Relaxed structures from a DFT study of NH adsorbed on N-terminated ε-TaN(10-11)

They can include metastable forms and reference structures, such as a clean host or a free molecule. Learned potentials proposed many of the starting structures, and made any amorphous part.

A slab (HN49Ta48), relaxed in rev-vdW-DF2 with the first 56 atoms held:
98
Lattice="10.7408 0 0 0 10.4199 0 0 0 25" pbc="T T F"
N 3.712 1.023 6
N 9.083 3.628 6
N 3.712 6.233 6
N 9.083 8.838 6
Ta 5.541 0 6.553
Ta 0.17 2.605 6.553
Ta 5.541 5.21 6.553
Ta 0.17 7.815 6.553
Ta 2.224 0 6.961
N 7.594 0.559 6.961
Ta 7.594 2.605 6.961
N 2.224 3.164 6.961
Ta 2.224 5.21 6.961
N 7.594 5.769 6.961
Ta 7.594 7.815 6.961
N 2.224 8.374 6.961
Ta 9.648 0 7.369
Ta 4.277 2.605 7.369
Ta 9.648 5.21 7.369
Ta 4.277 7.815 7.369
N 0.735 1.023 7.922
N 6.106 3.628 7.922
N 0.735 6.233 7.922
N 6.106 8.838 7.922
N 5.292 1.023 8.447
N 10.662 3.628 8.447
N 5.292 6.233 8.447
N 10.662 8.838 8.447
Ta 7.12 0 9
Ta 1.75 2.605 9
Ta 7.12 5.21 9
Ta 1.75 7.815 9
Ta 3.803 0 9.408
N 9.174 0.559 9.408
Ta 9.174 2.605 9.408
N 3.803 3.164 9.408
Ta 3.803 5.21 9.408
N 9.174 5.769 9.408
Ta 9.174 7.815 9.408
N 3.803 8.374 9.408
Ta 0.486 0 9.816
Ta 5.857 2.605 9.816
Ta 0.486 5.21 9.816
Ta 5.857 7.815 9.816
N 2.315 1.023 10.369
N 7.685 3.628 10.369
N 2.315 6.233 10.369
N 7.685 8.838 10.369
N 6.872 1.023 10.894
N 1.501 3.628 10.894
N 6.872 6.233 10.894
N 1.501 8.838 10.894
Ta 8.7 0 11.447
Ta 3.33 2.605 11.447
Ta 8.7 5.21 11.447
Ta 3.33 7.815 11.447
Ta 5.386 10.413 11.847
N 0.01 0.546 11.862
Ta 0.022 2.59 11.859
N 5.384 3.166 11.865
Ta 5.386 5.206 11.863
N 0.008 5.755 11.87
Ta 0.02 7.8 11.859
N 5.38 8.372 11.858
Ta 7.433 7.829 12.249
Ta 7.442 2.609 12.276
Ta 2.055 5.203 12.278
Ta 2.064 10.418 12.267
N 3.904 1.024 12.796
N 9.283 3.625 12.815
N 3.9 6.234 12.808
N 9.265 8.842 12.794
N 8.411 0.994 13.317
N 3.046 3.601 13.347
N 8.407 6.234 13.261
N 3.044 8.822 13.329
Ta 4.987 2.643 13.94
Ta 10.304 5.184 13.945
Ta 4.976 7.828 13.94
Ta 10.335 10.399 13.932
Ta 6.86 0.01 14.267
N 1.627 0.571 14.324
Ta 1.498 2.582 14.27
N 1.589 5.787 14.335
Ta 1.505 7.809 14.263
N 6.991 8.419 14.302
N 7.039 3.222 14.363
Ta 6.949 5.237 14.384
Ta 3.727 0.036 14.595
Ta 9.118 2.546 14.605
Ta 3.74 5.246 14.605
Ta 9.008 7.787 14.637
N 5.374 0.984 15.16
N 10.728 3.531 15.175
N 5.385 6.194 15.175
N 10.719 8.717 15.151
N 8.843 5.921 15.577
H 9.041 5.673 16.555

A slab (HN49Ta48), relaxed in rev-vdW-DF2 with the first 56 atoms held:
98
Lattice="10.7408 0 0 0 10.4199 0 0 0 25" pbc="T T F"
N 3.712 1.023 6
N 9.083 3.628 6
N 3.712 6.233 6
N 9.083 8.838 6
Ta 5.541 0 6.553
Ta 0.17 2.605 6.553
Ta 5.541 5.21 6.553
Ta 0.17 7.815 6.553
Ta 2.224 0 6.961
N 7.594 0.559 6.961
Ta 7.594 2.605 6.961
N 2.224 3.164 6.961
Ta 2.224 5.21 6.961
N 7.594 5.769 6.961
Ta 7.594 7.815 6.961
N 2.224 8.374 6.961
Ta 9.648 0 7.369
Ta 4.277 2.605 7.369
Ta 9.648 5.21 7.369
Ta 4.277 7.815 7.369
N 0.735 1.023 7.922
N 6.106 3.628 7.922
N 0.735 6.233 7.922
N 6.106 8.838 7.922
N 5.292 1.023 8.447
N 10.662 3.628 8.447
N 5.292 6.233 8.447
N 10.662 8.838 8.447
Ta 7.12 0 9
Ta 1.75 2.605 9
Ta 7.12 5.21 9
Ta 1.75 7.815 9
Ta 3.803 0 9.408
N 9.174 0.559 9.408
Ta 9.174 2.605 9.408
N 3.803 3.164 9.408
Ta 3.803 5.21 9.408
N 9.174 5.769 9.408
Ta 9.174 7.815 9.408
N 3.803 8.374 9.408
Ta 0.486 0 9.816
Ta 5.857 2.605 9.816
Ta 0.486 5.21 9.816
Ta 5.857 7.815 9.816
N 2.315 1.023 10.369
N 7.685 3.628 10.369
N 2.315 6.233 10.369
N 7.685 8.838 10.369
N 6.872 1.023 10.894
N 1.501 3.628 10.894
N 6.872 6.233 10.894
N 1.501 8.838 10.894
Ta 8.7 0 11.447
Ta 3.33 2.605 11.447
Ta 8.7 5.21 11.447
Ta 3.33 7.815 11.447
N 0.007 0.559 11.841
Ta 5.395 5.194 11.848
Ta 0.018 2.594 11.853
N 5.381 3.154 11.855
N 0.01 5.76 11.859
Ta 0.026 7.801 11.856
N 5.381 8.371 11.857
Ta 5.38 10.416 11.854
Ta 2.058 0 12.266
Ta 7.428 2.599 12.274
Ta 2.073 5.206 12.259
Ta 7.447 7.817 12.27
N 3.885 1.027 12.795
N 9.263 3.627 12.793
N 3.912 6.23 12.785
N 9.297 8.852 12.81
N 3.042 3.612 13.335
N 8.397 6.2 13.349
N 3.04 8.8 13.346
N 8.401 0.979 13.415
Ta 10.368 0.058 13.919
Ta 4.967 2.638 13.931
Ta 10.343 5.251 13.936
Ta 4.977 7.845 13.932
Ta 6.779 0.017 14.251
N 1.629 0.603 14.331
Ta 1.49 2.62 14.27
N 6.992 3.19 14.327
Ta 6.851 5.198 14.274
N 1.645 5.799 14.307
Ta 1.517 7.79 14.276
N 7.015 8.45 14.312
Ta 3.713 0.034 14.591
Ta 9.103 2.677 14.584
Ta 3.732 5.258 14.589
Ta 9.093 7.822 14.574
N 5.325 1.015 15.178
N 0.01 3.61 15.162
N 5.378 6.216 15.154
N 0.097 8.851 15.232
N 9.697 9.451 15.839
H 9.841 9.681 16.828
